Relaxed structures from a DFT study of the Hf vacancy on Hf/Si-terminated FeB-type HfSi(001)

They can include metastable forms and reference structures, such as a clean host or a free molecule. Learned potentials proposed many of the starting structures, and made any amorphous part.

A slab (Hf47Si48), relaxed in r2SCAN with the first 36 atoms held:
95
Lattice="11.3133 -6.8676 0 11.3133 6.8676 0 0 0 24" pbc="T T F"
Hf 4.714 -1.205 6.5
Hf 8.485 -1.205 6.5
Hf 12.256 -1.205 6.5
Hf 16.027 -1.205 6.5
Hf 19.798 -1.205 6.5
Hf 12.256 5.662 6.5
Si 6.599 -3.139 6.57
Si 10.37 -3.139 6.57
Si 14.142 -3.139 6.57
Si 6.599 3.729 6.57
Si 10.37 3.729 6.57
Si 14.142 3.729 6.57
Si 2.828 0.295 7.728
Si 6.599 0.295 7.728
Si 10.37 0.295 7.728
Si 14.142 0.295 7.728
Si 17.913 0.295 7.728
Si 21.684 0.295 7.728
Hf 8.485 -4.639 7.798
Hf 12.256 -4.639 7.798
Hf 4.714 2.229 7.798
Hf 8.485 2.229 7.798
Hf 12.256 2.229 7.798
Hf 16.027 2.229 7.798
Hf 6.599 -2.229 9.113
Hf 10.37 -2.229 9.113
Hf 14.142 -2.229 9.113
Hf 17.913 -2.229 9.113
Hf 10.371 4.639 9.113
Hf 14.142 4.639 9.113
Si 0.943 -0.295 9.183
Si 4.714 -0.295 9.183
Si 8.485 -0.295 9.183
Si 12.256 -0.295 9.183
Si 16.027 -0.295 9.183
Si 19.798 -0.295 9.183
Si 12.255 -3.756 10.322
Si 8.486 -3.747 10.32
Si 16.024 -3.744 10.315
Si 8.487 3.132 10.323
Si 12.261 3.134 10.326
Si 16.029 3.129 10.32
Hf 10.363 -5.69 10.415
Hf 2.837 1.175 10.427
Hf 6.599 1.199 10.384
Hf 10.371 1.209 10.384
Hf 14.143 1.203 10.386
Hf 17.912 1.197 10.391
Hf 4.725 -1.214 11.737
Si 6.602 -3.151 11.78
Si 10.37 -3.173 11.781
Si 14.135 -3.164 11.785
Hf 8.508 -1.239 11.755
Hf 12.254 -1.233 11.755
Hf 16.015 -1.236 11.759
Hf 19.79 -1.229 11.766
Si 6.596 3.709 11.781
Si 10.374 3.726 11.774
Si 14.158 3.724 11.78
Hf 12.271 5.648 11.768
Si 6.628 0.256 12.95
Hf 8.474 -4.699 12.981
Hf 12.234 -4.676 12.994
Si 10.383 0.276 12.953
Si 14.134 0.264 12.958
Si 17.898 0.252 12.963
Hf 4.725 2.186 12.966
Hf 8.489 2.189 12.977
Hf 12.264 2.217 12.989
Hf 16.032 2.179 12.978
Si 2.794 0.22 13.109
Si 21.705 0.227 13.066
Hf 6.571 -2.254 14.315
Hf 10.382 -2.275 14.29
Hf 14.141 -2.285 14.305
Hf 17.855 -2.298 14.32
Hf 10.351 4.573 14.305
Hf 14.203 4.557 14.313
Si 4.746 -0.228 14.462
Si 8.512 -0.326 14.575
Si 12.256 -0.285 14.571
Si 16.016 -0.289 14.559
Si 19.791 -0.329 14.572
Si 14.038 -5.096 15.145
Hf 10.26 -5.408 15.48
Hf 6.673 1.386 15.465
Hf 10.374 1.44 15.459
Hf 14.127 1.433 15.468
Hf 17.926 1.408 15.464
Si 15.956 -3.82 15.641
Si 12.222 -3.7 15.639
Si 8.454 -3.612 15.603
Si 8.483 3.228 15.592
Si 16.038 3.187 15.599
Si 12.259 3.298 15.613

A slab (Hf47Si48), relaxed in r2SCAN with the first 36 atoms held:
95
Lattice="11.3133 -6.8676 0 11.3133 6.8676 0 0 0 24" pbc="T T F"
Hf 4.714 -1.205 6.5
Hf 8.485 -1.205 6.5
Hf 12.256 -1.205 6.5
Hf 16.027 -1.205 6.5
Hf 19.798 -1.205 6.5
Hf 12.256 5.662 6.5
Si 6.599 -3.139 6.57
Si 10.37 -3.139 6.57
Si 14.142 -3.139 6.57
Si 6.599 3.729 6.57
Si 10.37 3.729 6.57
Si 14.142 3.729 6.57
Si 2.828 0.295 7.728
Si 6.599 0.295 7.728
Si 10.37 0.295 7.728
Si 14.142 0.295 7.728
Si 17.913 0.295 7.728
Si 21.684 0.295 7.728
Hf 8.485 -4.639 7.798
Hf 12.256 -4.639 7.798
Hf 4.714 2.229 7.798
Hf 8.485 2.229 7.798
Hf 12.256 2.229 7.798
Hf 16.027 2.229 7.798
Hf 6.599 -2.229 9.113
Hf 10.37 -2.229 9.113
Hf 14.142 -2.229 9.113
Hf 17.913 -2.229 9.113
Hf 10.371 4.639 9.113
Hf 14.142 4.639 9.113
Si 0.943 -0.295 9.183
Si 4.714 -0.295 9.183
Si 8.485 -0.295 9.183
Si 12.256 -0.295 9.183
Si 16.027 -0.295 9.183
Si 19.798 -0.295 9.183
Si 8.486 -3.742 10.325
Si 12.26 -3.74 10.315
Si 16.023 -3.74 10.315
Si 8.483 3.126 10.325
Si 12.256 3.124 10.322
Si 16.028 3.124 10.322
Hf 10.378 -5.674 10.402
Hf 2.828 1.19 10.401
Hf 6.592 1.193 10.402
Hf 10.368 1.196 10.396
Hf 14.142 1.196 10.391
Hf 17.915 1.196 10.396
Hf 4.703 -1.233 11.746
Hf 12.267 5.635 11.746
Si 6.595 -3.153 11.789
Si 10.37 -3.159 11.785
Si 14.142 -3.152 11.791
Hf 8.492 -1.236 11.768
Hf 12.252 -1.23 11.753
Hf 16.031 -1.23 11.753
Hf 19.791 -1.236 11.768
Si 6.6 3.709 11.785
Si 10.375 3.715 11.789
Si 14.142 3.712 11.787
Hf 8.487 -4.689 12.987
Hf 12.238 -4.671 12.968
Si 6.601 0.25 12.969
Si 21.683 0.25 12.969
Si 10.368 0.258 12.973
Si 14.142 0.253 12.96
Si 17.916 0.258 12.973
Hf 4.732 2.197 12.968
Hf 8.483 2.179 12.987
Hf 12.26 2.178 12.985
Hf 16.023 2.178 12.985
Si 2.828 0.28 13.057
Hf 6.568 -2.267 14.333
Hf 10.4 -2.298 14.327
Hf 14.142 -2.292 14.323
Hf 17.883 -2.298 14.327
Hf 10.402 4.601 14.333
Hf 14.142 4.57 14.32
Si 0.946 -0.212 14.483
Si 4.711 -0.212 14.483
Si 8.496 -0.326 14.581
Si 12.256 -0.312 14.55
Si 16.027 -0.312 14.55
Si 19.787 -0.326 14.581
Hf 10.353 -5.459 15.487
Hf 6.617 1.409 15.487
Hf 10.359 1.402 15.479
Hf 14.142 1.388 15.477
Hf 17.924 1.402 15.479
Si 12.355 -3.837 15.551
Si 15.928 -3.837 15.551
Si 8.48 -3.657 15.594
Si 8.49 3.211 15.594
Si 12.262 3.17 15.599
Si 16.021 3.17 15.598

A slab (Hf47Si48), relaxed in r2SCAN with the first 36 atoms held:
95
Lattice="11.3133 -6.8676 0 11.3133 6.8676 0 0 0 24" pbc="T T F"
Hf 4.714 -1.205 6.5
Hf 8.485 -1.205 6.5
Hf 12.256 -1.205 6.5
Hf 16.027 -1.205 6.5
Hf 19.798 -1.205 6.5
Hf 12.256 5.662 6.5
Si 6.599 -3.139 6.57
Si 10.37 -3.139 6.57
Si 14.142 -3.139 6.57
Si 6.599 3.729 6.57
Si 10.37 3.729 6.57
Si 14.142 3.729 6.57
Si 2.828 0.295 7.728
Si 6.599 0.295 7.728
Si 10.37 0.295 7.728
Si 14.142 0.295 7.728
Si 17.913 0.295 7.728
Si 21.684 0.295 7.728
Hf 8.485 -4.639 7.798
Hf 12.256 -4.639 7.798
Hf 4.714 2.229 7.798
Hf 8.485 2.229 7.798
Hf 12.256 2.229 7.798
Hf 16.027 2.229 7.798
Hf 6.599 -2.229 9.113
Hf 10.37 -2.229 9.113
Hf 14.142 -2.229 9.113
Hf 17.913 -2.229 9.113
Hf 10.371 4.639 9.113
Hf 14.142 4.639 9.113
Si 0.943 -0.295 9.183
Si 4.714 -0.295 9.183
Si 8.485 -0.295 9.183
Si 12.256 -0.295 9.183
Si 16.027 -0.295 9.183
Si 19.798 -0.295 9.183
Si 8.487 -3.746 10.317
Si 12.256 -3.745 10.313
Si 16.025 -3.746 10.317
Si 8.479 3.124 10.317
Si 12.256 3.121 10.315
Si 16.033 3.124 10.317
Hf 10.372 -5.695 10.44
Hf 2.826 1.172 10.44
Hf 6.589 1.197 10.398
Hf 10.365 1.199 10.386
Hf 14.147 1.199 10.386
Hf 17.923 1.196 10.398
Si 6.604 -3.154 11.788
Si 10.361 -3.152 11.763
Si 14.151 -3.151 11.763
Hf 4.719 -1.226 11.753
Hf 8.498 -1.228 11.755
Hf 12.256 -1.232 11.764
Hf 16.014 -1.228 11.755
Hf 19.794 -1.226 11.753
Si 6.594 3.713 11.788
Si 10.373 3.709 11.751
Si 14.139 3.709 11.751
Hf 12.256 5.651 11.797
Hf 8.478 -4.694 12.989
Hf 12.256 -4.597 12.983
Si 6.609 0.247 12.969
Si 17.903 0.246 12.969
Si 10.377 0.268 12.963
Si 14.136 0.268 12.963
Hf 4.721 2.174 12.99
Hf 8.477 2.181 12.98
Hf 12.256 2.197 13.012
Hf 16.035 2.181 12.98
Si 2.782 0.231 13.121
Si 21.73 0.231 13.121
Hf 10.248 4.53 14.246
Hf 14.264 4.53 14.246
Hf 6.649 -2.281 14.341
Hf 10.325 -2.276 14.27
Hf 14.187 -2.276 14.27
Hf 17.864 -2.281 14.34
Si 4.708 -0.269 14.52
Si 19.804 -0.269 14.52
Si 8.512 -0.281 14.556
Si 12.256 -0.339 14.627
Si 16 -0.281 14.557
Si 10.616 -4.891 15.11
Si 13.897 -4.891 15.11
Hf 0.943 -0.163 15.143
Hf 6.613 1.385 15.476
Hf 17.899 1.385 15.476
Hf 10.402 1.495 15.461
Hf 14.111 1.495 15.461
Si 8.435 3.192 15.623
Si 16.077 3.192 15.623
Si 12.256 3.447 15.626
Si 8.587 -3.786 15.66
Si 15.926 -3.785 15.66

A slab (Hf47Si48), relaxed in r2SCAN with the first 36 atoms held:
95
Lattice="11.3133 -6.8676 0 11.3133 6.8676 0 0 0 24" pbc="T T F"
Hf 4.714 -1.205 6.5
Hf 8.485 -1.205 6.5
Hf 12.256 -1.205 6.5
Hf 16.027 -1.205 6.5
Hf 19.798 -1.205 6.5
Hf 12.256 5.662 6.5
Si 6.599 -3.139 6.57
Si 10.37 -3.139 6.57
Si 14.142 -3.139 6.57
Si 6.599 3.729 6.57
Si 10.37 3.729 6.57
Si 14.142 3.729 6.57
Si 2.828 0.295 7.728
Si 6.599 0.295 7.728
Si 10.37 0.295 7.728
Si 14.142 0.295 7.728
Si 17.913 0.295 7.728
Si 21.684 0.295 7.728
Hf 8.485 -4.639 7.798
Hf 12.256 -4.639 7.798
Hf 4.714 2.229 7.798
Hf 8.485 2.229 7.798
Hf 12.256 2.229 7.798
Hf 16.027 2.229 7.798
Hf 6.599 -2.229 9.113
Hf 10.37 -2.229 9.113
Hf 14.142 -2.229 9.113
Hf 17.913 -2.229 9.113
Hf 10.371 4.639 9.113
Hf 14.142 4.639 9.113
Si 0.943 -0.295 9.183
Si 4.714 -0.295 9.183
Si 8.485 -0.295 9.183
Si 12.256 -0.295 9.183
Si 16.027 -0.295 9.183
Si 19.798 -0.295 9.183
Si 8.487 -3.741 10.327
Si 12.27 -3.732 10.319
Si 16.013 -3.732 10.319
Si 8.483 3.126 10.327
Si 12.257 3.126 10.324
Si 16.026 3.126 10.324
Hf 10.383 -5.658 10.399
Hf 2.828 1.203 10.38
Hf 6.587 1.21 10.399
Hf 10.376 1.19 10.404
Hf 14.142 1.192 10.407
Hf 17.907 1.191 10.404
Hf 12.245 -1.228 11.735
Hf 16.038 -1.228 11.735
Si 6.593 -3.16 11.785
Si 10.371 -3.157 11.788
Si 14.142 -3.136 11.821
Hf 4.714 -1.223 11.762
Hf 8.488 -1.232 11.768
Hf 19.795 -1.232 11.768
Si 6.599 3.711 11.788
Si 10.377 3.708 11.785
Si 14.142 3.718 11.781
Hf 12.256 5.645 11.762
Hf 8.482 -4.683 12.985
Hf 12.259 -4.697 12.97
Si 14.142 0.198 13.012
Si 2.828 0.269 12.969
Si 6.6 0.264 12.975
Si 10.379 0.259 12.995
Si 17.905 0.259 12.995
Si 21.684 0.264 12.975
Hf 4.711 2.171 12.97
Hf 8.488 2.184 12.985
Hf 12.274 2.189 12.986
Hf 16.009 2.189 12.986
Hf 6.584 -2.284 14.32
Hf 10.321 -2.282 14.312
Hf 17.962 -2.282 14.312
Hf 10.386 4.584 14.32
Hf 14.142 4.598 14.311
Si 12.3 -0.413 14.523
Si 15.983 -0.412 14.523
Si 0.939 -0.285 14.552
Si 4.718 -0.286 14.552
Si 8.478 -0.286 14.6
Si 19.805 -0.286 14.6
Hf 10.377 -5.446 15.488
Si 12.3 -3.614 15.48
Si 15.984 -3.614 15.48
Hf 2.828 1.446 15.474
Hf 6.593 1.422 15.488
Hf 10.412 1.382 15.478
Hf 14.142 1.395 15.481
Hf 17.871 1.381 15.478
Si 8.461 -3.698 15.609
Si 8.509 3.17 15.609
Si 12.268 3.184 15.598
Si 16.016 3.184 15.598

A slab (Hf47Si48), relaxed in r2SCAN with the first 36 atoms held:
95
Lattice="11.3133 -6.8676 0 11.3133 6.8676 0 0 0 24" pbc="T T F"
Hf 4.714 -1.205 6.5
Hf 8.485 -1.205 6.5
Hf 12.256 -1.205 6.5
Hf 16.027 -1.205 6.5
Hf 19.798 -1.205 6.5
Hf 12.256 5.662 6.5
Si 6.599 -3.139 6.57
Si 10.37 -3.139 6.57
Si 14.142 -3.139 6.57
Si 6.599 3.729 6.57
Si 10.37 3.729 6.57
Si 14.142 3.729 6.57
Si 2.828 0.295 7.728
Si 6.599 0.295 7.728
Si 10.37 0.295 7.728
Si 14.142 0.295 7.728
Si 17.913 0.295 7.728
Si 21.684 0.295 7.728
Hf 8.485 -4.639 7.798
Hf 12.256 -4.639 7.798
Hf 4.714 2.229 7.798
Hf 8.485 2.229 7.798
Hf 12.256 2.229 7.798
Hf 16.027 2.229 7.798
Hf 6.599 -2.229 9.113
Hf 10.37 -2.229 9.113
Hf 14.142 -2.229 9.113
Hf 17.913 -2.229 9.113
Hf 10.371 4.639 9.113
Hf 14.142 4.639 9.113
Si 0.943 -0.295 9.183
Si 4.714 -0.295 9.183
Si 8.485 -0.295 9.183
Si 12.256 -0.295 9.183
Si 16.027 -0.295 9.183
Si 19.798 -0.295 9.183
Si 8.482 -3.732 10.321
Si 12.239 -3.744 10.313
Si 16.045 -3.747 10.293
Si 8.489 3.128 10.32
Si 12.259 3.126 10.324
Si 16.024 3.132 10.324
Hf 10.361 -5.655 10.378
Hf 2.827 1.205 10.373
Hf 6.604 1.211 10.383
Hf 10.381 1.197 10.405
Hf 14.144 1.198 10.414
Hf 17.906 1.206 10.398
Si 14.153 -3.203 11.693
Si 6.602 -3.142 11.781
Si 10.366 -3.142 11.771
Hf 12.289 -1.257 11.811
Hf 4.719 -1.216 11.756
Hf 8.492 -1.214 11.776
Hf 16.017 -1.243 11.781
Hf 19.784 -1.226 11.76
Si 6.6 3.716 11.778
Si 10.374 3.716 11.783
Si 14.139 3.735 11.783
Hf 12.246 5.648 11.75
Si 2.825 0.257 12.935
Si 21.662 0.256 12.947
Hf 4.707 2.166 12.927
Hf 12.22 -4.703 12.97
Hf 8.494 -4.65 13
Si 6.597 0.28 12.963
Si 10.377 0.275 12.989
Si 14.172 0.277 13.016
Si 17.909 0.294 12.983
Hf 8.486 2.198 12.986
Hf 12.272 2.199 13
Hf 16.028 2.237 12.993
Si 13.903 -2.953 14.069
Hf 10.343 -2.258 14.278
Hf 6.591 -2.24 14.316
Hf 17.982 -2.221 14.279
Hf 10.381 4.614 14.315
Hf 14.119 4.633 14.311
Si 12.291 -0.328 14.545
Si 16.015 -0.328 14.541
Si 4.681 -0.265 14.582
Si 8.464 -0.259 14.602
Si 19.806 -0.269 14.61
Si 0.927 -0.238 14.573
Hf 2.819 1.516 15.337
Hf 10.317 -5.435 15.404
Si 15.882 -3.401 15.421
Hf 6.508 1.518 15.423
Hf 10.37 1.433 15.482
Hf 14.165 1.467 15.49
Hf 17.899 1.455 15.47
Si 8.471 3.222 15.615
Si 12.25 3.221 15.612
Si 16.026 3.257 15.613
Si 8.51 -3.615 15.666

A slab (Hf47Si48), relaxed in r2SCAN with the first 36 atoms held:
95
Lattice="11.3133 -6.8676 0 11.3133 6.8676 0 0 0 24" pbc="T T F"
Hf 4.714 -1.205 6.5
Hf 8.485 -1.205 6.5
Hf 12.256 -1.205 6.5
Hf 16.027 -1.205 6.5
Hf 19.798 -1.205 6.5
Hf 12.256 5.662 6.5
Si 6.599 -3.139 6.57
Si 10.37 -3.139 6.57
Si 14.142 -3.139 6.57
Si 6.599 3.729 6.57
Si 10.37 3.729 6.57
Si 14.142 3.729 6.57
Si 2.828 0.295 7.728
Si 6.599 0.295 7.728
Si 10.37 0.295 7.728
Si 14.142 0.295 7.728
Si 17.913 0.295 7.728
Si 21.684 0.295 7.728
Hf 8.485 -4.639 7.798
Hf 12.256 -4.639 7.798
Hf 4.714 2.229 7.798
Hf 8.485 2.229 7.798
Hf 12.256 2.229 7.798
Hf 16.027 2.229 7.798
Hf 6.599 -2.229 9.113
Hf 10.37 -2.229 9.113
Hf 14.142 -2.229 9.113
Hf 17.913 -2.229 9.113
Hf 10.371 4.639 9.113
Hf 14.142 4.639 9.113
Si 0.943 -0.295 9.183
Si 4.714 -0.295 9.183
Si 8.485 -0.295 9.183
Si 12.256 -0.295 9.183
Si 16.027 -0.295 9.183
Si 19.798 -0.295 9.183
Si 8.481 -3.736 10.33
Si 12.248 -3.744 10.322
Si 16.029 -3.744 10.315
Si 8.495 3.118 10.323
Si 12.252 3.125 10.319
Si 16.026 3.138 10.323
Hf 10.367 -5.667 10.403
Hf 2.822 1.214 10.403
Hf 6.598 1.2 10.395
Hf 10.37 1.162 10.438
Hf 14.154 1.216 10.361
Hf 17.909 1.194 10.406
Hf 12.245 -1.237 11.737
Hf 16.086 -1.237 11.707
Si 6.584 -3.151 11.797
Si 10.351 -3.142 11.794
Si 14.144 -3.126 11.777
Hf 4.691 -1.22 11.764
Hf 8.455 -1.209 11.77
Hf 19.815 -1.236 11.772
Si 6.617 3.691 11.792
Si 10.378 3.694 11.805
Si 14.131 3.717 11.796
Hf 12.246 5.643 11.767
Si 14.162 0.233 12.884
Hf 12.254 2.141 12.944
Hf 8.474 -4.691 12.993
Hf 12.244 -4.644 13.015
Si 2.805 0.27 12.984
Si 6.555 0.276 12.973
Si 17.919 0.257 12.98
Si 21.685 0.263 12.995
Hf 4.684 2.208 13
Hf 8.498 2.153 12.986
Hf 16.031 2.184 12.975
Si 10.443 0.172 13.115
Si 14.146 -2.838 14.318
Hf 17.971 -2.253 14.308
Hf 14.104 4.566 14.332
Hf 6.498 -2.302 14.358
Hf 10.115 -2.305 14.355
Si 15.913 -0.404 14.422
Hf 10.448 4.525 14.367
Si 8.366 -0.281 14.532
Si 0.935 -0.272 14.595
Si 4.645 -0.28 14.569
Si 19.827 -0.294 14.578
Hf 12.635 -0.589 14.859
Hf 10.362 -5.381 15.483
Hf 10.281 1.323 15.537
Hf 17.798 1.31 15.484
Hf 6.527 1.449 15.461
Hf 2.785 1.519 15.478
Si 12.423 2.765 15.517
Si 15.848 2.985 15.546
Si 16.024 -3.55 15.628
Si 12.194 -3.396 15.607
Si 8.495 3.18 15.626
Si 8.339 -3.742 15.652

A slab (Hf47Si48), relaxed in r2SCAN with the first 36 atoms held:
95
Lattice="11.3133 -6.8676 0 11.3133 6.8676 0 0 0 24" pbc="T T F"
Hf 4.714 -1.205 6.5
Hf 8.485 -1.205 6.5
Hf 12.256 -1.205 6.5
Hf 16.027 -1.205 6.5
Hf 19.798 -1.205 6.5
Hf 12.256 5.662 6.5
Si 6.599 -3.139 6.57
Si 10.37 -3.139 6.57
Si 14.142 -3.139 6.57
Si 6.599 3.729 6.57
Si 10.37 3.729 6.57
Si 14.142 3.729 6.57
Si 2.828 0.295 7.728
Si 6.599 0.295 7.728
Si 10.37 0.295 7.728
Si 14.142 0.295 7.728
Si 17.913 0.295 7.728
Si 21.684 0.295 7.728
Hf 8.485 -4.639 7.798
Hf 12.256 -4.639 7.798
Hf 4.714 2.229 7.798
Hf 8.485 2.229 7.798
Hf 12.256 2.229 7.798
Hf 16.027 2.229 7.798
Hf 6.599 -2.229 9.113
Hf 10.37 -2.229 9.113
Hf 14.142 -2.229 9.113
Hf 17.913 -2.229 9.113
Hf 10.371 4.639 9.113
Hf 14.142 4.639 9.113
Si 0.943 -0.295 9.183
Si 4.714 -0.295 9.183
Si 8.485 -0.295 9.183
Si 12.256 -0.295 9.183
Si 16.027 -0.295 9.183
Si 19.798 -0.295 9.183
Si 8.484 -3.742 10.323
Si 12.247 -3.737 10.313
Si 16.027 -3.734 10.321
Si 8.491 3.12 10.323
Si 12.249 3.122 10.318
Si 16.035 3.121 10.318
Hf 10.372 -5.667 10.397
Hf 2.823 1.218 10.4
Hf 6.596 1.207 10.387
Hf 10.367 1.165 10.432
Hf 14.142 1.211 10.369
Hf 17.92 1.178 10.41
Hf 12.233 -1.213 11.739
Hf 16.052 -1.229 11.733
Si 6.601 -3.158 11.789
Si 10.351 -3.144 11.79
Si 14.128 -3.122 11.759
Hf 4.692 -1.232 11.763
Hf 8.462 -1.208 11.76
Hf 19.831 -1.233 11.764
Si 6.614 3.709 11.784
Si 10.374 3.695 11.798
Si 14.144 3.705 11.78
Hf 12.266 5.631 11.767
Si 14.142 0.258 12.919
Hf 12.252 2.177 12.948
Hf 16.058 2.165 12.948
Hf 8.482 -4.717 12.991
Hf 12.263 -4.631 13.005
Si 17.904 0.2 13.043
Si 2.813 0.262 12.989
Si 6.544 0.276 12.954
Si 21.717 0.261 12.98
Hf 4.688 2.227 13.001
Hf 8.481 2.157 12.973
Si 10.428 0.198 13.117
Si 14.213 -2.763 14.283
Hf 6.504 -2.304 14.323
Hf 10.146 -2.281 14.328
Hf 17.984 -2.287 14.298
Hf 10.458 4.539 14.347
Hf 14.099 4.489 14.334
Si 8.337 -0.296 14.507
Si 0.962 -0.272 14.598
Si 4.633 -0.283 14.589
Si 19.858 -0.322 14.576
Hf 12.575 -0.545 14.936
Si 14.272 1.553 15.017
Hf 6.52 1.456 15.445
Hf 10.398 -5.369 15.453
Hf 17.968 1.33 15.486
Hf 2.791 1.559 15.468
Si 12.24 -3.345 15.584
Hf 10.172 1.283 15.554
Si 12.284 2.779 15.615
Si 15.993 3.013 15.63
Si 8.486 3.204 15.606
Si 8.39 -3.69 15.652
Si 16.032 -3.485 15.658

A slab (Hf47Si48), relaxed in r2SCAN with the first 36 atoms held:
95
Lattice="11.3133 -6.8676 0 11.3133 6.8676 0 0 0 24" pbc="T T F"
Hf 4.714 -1.205 6.5
Hf 8.485 -1.205 6.5
Hf 12.256 -1.205 6.5
Hf 16.027 -1.205 6.5
Hf 19.798 -1.205 6.5
Hf 12.256 5.662 6.5
Si 6.599 -3.139 6.57
Si 10.37 -3.139 6.57
Si 14.142 -3.139 6.57
Si 6.599 3.729 6.57
Si 10.37 3.729 6.57
Si 14.142 3.729 6.57
Si 2.828 0.295 7.728
Si 6.599 0.295 7.728
Si 10.37 0.295 7.728
Si 14.142 0.295 7.728
Si 17.913 0.295 7.728
Si 21.684 0.295 7.728
Hf 8.485 -4.639 7.798
Hf 12.256 -4.639 7.798
Hf 4.714 2.229 7.798
Hf 8.485 2.229 7.798
Hf 12.256 2.229 7.798
Hf 16.027 2.229 7.798
Hf 6.599 -2.229 9.113
Hf 10.37 -2.229 9.113
Hf 14.142 -2.229 9.113
Hf 17.913 -2.229 9.113
Hf 10.371 4.639 9.113
Hf 14.142 4.639 9.113
Si 0.943 -0.295 9.183
Si 4.714 -0.295 9.183
Si 8.485 -0.295 9.183
Si 12.256 -0.295 9.183
Si 16.027 -0.295 9.183
Si 19.798 -0.295 9.183
Si 8.488 -3.751 10.329
Si 12.251 -3.749 10.323
Si 16.027 -3.744 10.318
Si 8.492 3.131 10.329
Si 12.265 3.135 10.322
Si 16.008 3.132 10.312
Hf 10.369 -5.706 10.443
Hf 2.836 1.187 10.398
Hf 6.603 1.193 10.395
Hf 10.383 1.204 10.409
Hf 14.134 1.202 10.386
Hf 17.898 1.207 10.398
Hf 4.742 -1.222 11.713
Hf 12.235 5.655 11.739
Si 6.596 -3.162 11.782
Si 10.371 -3.184 11.81
Si 14.138 -3.162 11.784
Hf 8.504 -1.245 11.763
Hf 12.253 -1.241 11.773
Hf 15.999 -1.236 11.765
Hf 19.784 -1.21 11.77
Si 6.6 3.719 11.777
Si 10.362 3.729 11.794
Si 14.13 3.746 11.815
Hf 8.462 -4.702 12.99
Hf 12.276 -4.695 12.963
Si 2.83 0.207 12.958
Si 10.376 0.247 12.989
Si 6.627 0.256 12.962
Si 14.114 0.254 12.99
Si 17.858 0.265 12.971
Hf 4.745 2.198 12.964
Hf 8.485 2.183 12.991
Hf 12.249 2.192 12.99
Hf 15.986 2.182 12.971
Si 21.741 0.212 13.145
Hf 14.094 -2.368 14.338
Hf 17.805 -2.308 14.313
Hf 6.612 -2.239 14.293
Hf 10.199 4.593 14.344
Hf 10.426 -2.344 14.358
Si 4.673 -0.382 14.422
Si 8.531 -0.305 14.605
Si 12.242 -0.287 14.6
Si 15.943 -0.283 14.567
Si 19.629 -0.306 14.564
Hf 1.21 -0.356 15.018
Si 2.99 1.635 15.1
Hf 6.565 1.344 15.46
Hf 10.393 1.53 15.466
Hf 14.093 1.538 15.468
Hf 17.789 1.476 15.472
Si 15.904 3.347 15.455
Si 12.318 3.513 15.473
Hf 10.11 -5.544 15.584
Si 12.226 -4.086 15.624
Si 8.411 -3.634 15.622
Si 8.392 3.183 15.635
Si 15.979 -3.732 15.707

A slab (Hf47Si48), relaxed in r2SCAN with the first 36 atoms held:
95
Lattice="11.3133 -6.8676 0 11.3133 6.8676 0 0 0 24" pbc="T T F"
Hf 4.714 -1.205 6.5
Hf 8.485 -1.205 6.5
Hf 12.256 -1.205 6.5
Hf 16.027 -1.205 6.5
Hf 19.798 -1.205 6.5
Hf 12.256 5.662 6.5
Si 6.599 -3.139 6.57
Si 10.37 -3.139 6.57
Si 14.142 -3.139 6.57
Si 6.599 3.729 6.57
Si 10.37 3.729 6.57
Si 14.142 3.729 6.57
Si 2.828 0.295 7.728
Si 6.599 0.295 7.728
Si 10.37 0.295 7.728
Si 14.142 0.295 7.728
Si 17.913 0.295 7.728
Si 21.684 0.295 7.728
Hf 8.485 -4.639 7.798
Hf 12.256 -4.639 7.798
Hf 4.714 2.229 7.798
Hf 8.485 2.229 7.798
Hf 12.256 2.229 7.798
Hf 16.027 2.229 7.798
Hf 6.599 -2.229 9.113
Hf 10.37 -2.229 9.113
Hf 14.142 -2.229 9.113
Hf 17.913 -2.229 9.113
Hf 10.371 4.639 9.113
Hf 14.142 4.639 9.113
Si 0.943 -0.295 9.183
Si 4.714 -0.295 9.183
Si 8.485 -0.295 9.183
Si 12.256 -0.295 9.183
Si 16.027 -0.295 9.183
Si 19.798 -0.295 9.183
Si 8.481 -3.744 10.309
Si 12.272 -3.735 10.305
Si 16.006 -3.728 10.348
Si 8.492 3.119 10.324
Si 12.257 3.124 10.326
Si 16.027 3.126 10.319
Hf 10.378 -5.67 10.383
Hf 2.828 1.192 10.416
Hf 6.586 1.204 10.392
Hf 10.374 1.187 10.404
Hf 14.145 1.203 10.395
Hf 17.915 1.199 10.393
Si 10.353 -3.16 11.724
Hf 4.705 -1.228 11.739
Si 6.591 -3.15 11.776
Hf 8.492 -1.236 11.761
Hf 12.252 -1.242 11.753
Hf 16.059 -1.218 11.75
Hf 19.793 -1.246 11.769
Si 6.621 3.695 11.777
Si 10.386 3.705 11.799
Si 14.14 3.721 11.787
Hf 12.273 5.639 11.752
Si 14.106 -3.136 11.964
Hf 12.153 -4.75 12.86
Hf 8.491 -4.674 12.983
Si 6.61 0.243 12.959
Si 10.388 0.232 12.993
Si 21.654 0.215 12.951
Si 2.838 0.275 13.049
Si 14.152 0.264 12.97
Si 17.944 0.282 12.979
Hf 4.761 2.173 12.987
Hf 8.488 2.172 13.004
Hf 12.272 2.168 12.998
Hf 16.025 2.194 12.974
Si 15.227 -2.283 14.071
Hf 10.329 -2.297 14.233
Hf 6.563 -2.26 14.313
Hf 17.991 -2.279 14.339
Hf 10.415 4.6 14.341
Hf 14.139 4.584 14.321
Si 0.961 -0.171 14.506
Si 4.718 -0.221 14.485
Si 12.379 -0.506 14.62
Si 8.489 -0.35 14.628
Si 19.857 -0.271 14.604
Si 16.113 -0.172 14.605
Hf 13.154 -3.268 15.134
Hf 10.392 -5.299 15.362
Hf 10.403 1.339 15.491
Hf 6.657 1.411 15.459
Hf 14.14 1.41 15.488
Hf 17.985 1.465 15.491
Si 8.549 3.18 15.632
Si 12.259 3.164 15.602
Si 16.033 3.184 15.592
Si 15.84 -3.855 15.656
Si 8.498 -3.568 15.656
